Relaxed crystal structures

FeNb2S4 (Pc), relaxed in r2SCAN+rVV10:
{"group": "Pc", "cell": {"a": 6.49, "b": 6.677, "c": 5.786, "beta": 107.61}, "sites": [["Fe", "2a", 0.494, 0.15, 0.831], ["Nb", "2a", 0.9774, 0.1285, 0.9969], ["Nb", "2a", 0.9825, 0.6251, 1.0015], ["S", "2a", 0.2368, 0.1184, 0.4188], ["S", "2a", 0.2368, 0.6267, 0.4215], ["S", "2a", 0.7288, 0.6181, 0.2443], ["S", "2a", 0.7242, 0.1277, 0.2498]]}

MnNb2TeS3 (Pc), relaxed in r2SCAN+rVV10:
{"group": "Pc", "cell": {"a": 6.921, "b": 6.853, "c": 5.973, "beta": 105.46}, "sites": [["Mn", "2a", 0.535, 0.1951, 0.857], ["Nb", "2a", -0.0005, 0.1335, 0.9493], ["Nb", "2a", 0, 0.6192, -0.0368], ["Te", "2a", 0.29, 0.1312, 0.3768], ["S", "2a", 0.2313, 0.6209, 0.3615], ["S", "2a", 0.7638, 0.6148, 0.2132], ["S", "2a", 0.777, 0.1275, 0.224]]}

MnNb2TeS3 (Cc), relaxed in r2SCAN+rVV10:
{"group": "Cc", "cell": {"a": 13.871, "b": 6.841, "c": 5.966, "beta": 105.19}, "sites": [["Mn", "4a", 0.2675, 0.2028, 0.857], ["Nb", "4a", 0.002, 0.131, 0.9635], ["Nb", "4a", -0.0004, 0.6216, 0.9711], ["Te", "4a", 0.1472, 0.1322, 0.3881], ["S", "4a", 0.1148, 0.62, 0.369], ["S", "4a", 0.3902, 0.6179, 0.2287], ["S", "4a", 0.3823, 0.1267, 0.2316]]}

CoNb2S4 (Pc), relaxed in r2SCAN+rVV10:
{"group": "Pc", "cell": {"a": 6.754, "b": 6.694, "c": 5.805, "beta": 106.94}, "sites": [["Co", "2a", 0.416, 0.1275, 0.139], ["Nb", "2a", -0.0086, 0.1313, -0.011], ["Nb", "2a", -0.0048, 0.6191, 0], ["S", "2a", 0.2361, 0.1283, 0.4138], ["S", "2a", 0.2395, 0.6213, 0.4096], ["S", "2a", 0.7489, 0.6228, 0.2444], ["S", "2a", 0.7573, 0.1271, 0.2489]]}

MnNb2S4 (Pc), relaxed in HSE06+D3:
{"group": "Pc", "cell": {"a": 6.579, "b": 6.575, "c": 5.712, "beta": 106.81}, "sites": [["Mn", "2a", 0.494, 0.1426, 0.831], ["Nb", "2a", 0.9901, 0.129, 0.9948], ["Nb", "2a", 0.9927, 0.6242, 0.0026], ["S", "2a", 0.2404, 0.1237, 0.411], ["S", "2a", 0.2412, 0.6211, 0.4191], ["S", "2a", 0.7434, 0.6163, 0.2453], ["S", "2a", 0.7428, 0.1289, 0.2535]]}

MnNb2S4 (Pnnm), relaxed in HSE06+D3:
{"group": "Pnnm", "cell": {"a": 5.702, "b": 12.537, "c": 3.311}, "sites": [["Mn", "2a", 0, 0, 0], ["Nb", "4g", 0.9916, 0.2503, 0], ["S", "4g", 0.3311, 0.1264, 0], ["S", "4g", 0.3199, 0.3746, 0]]}
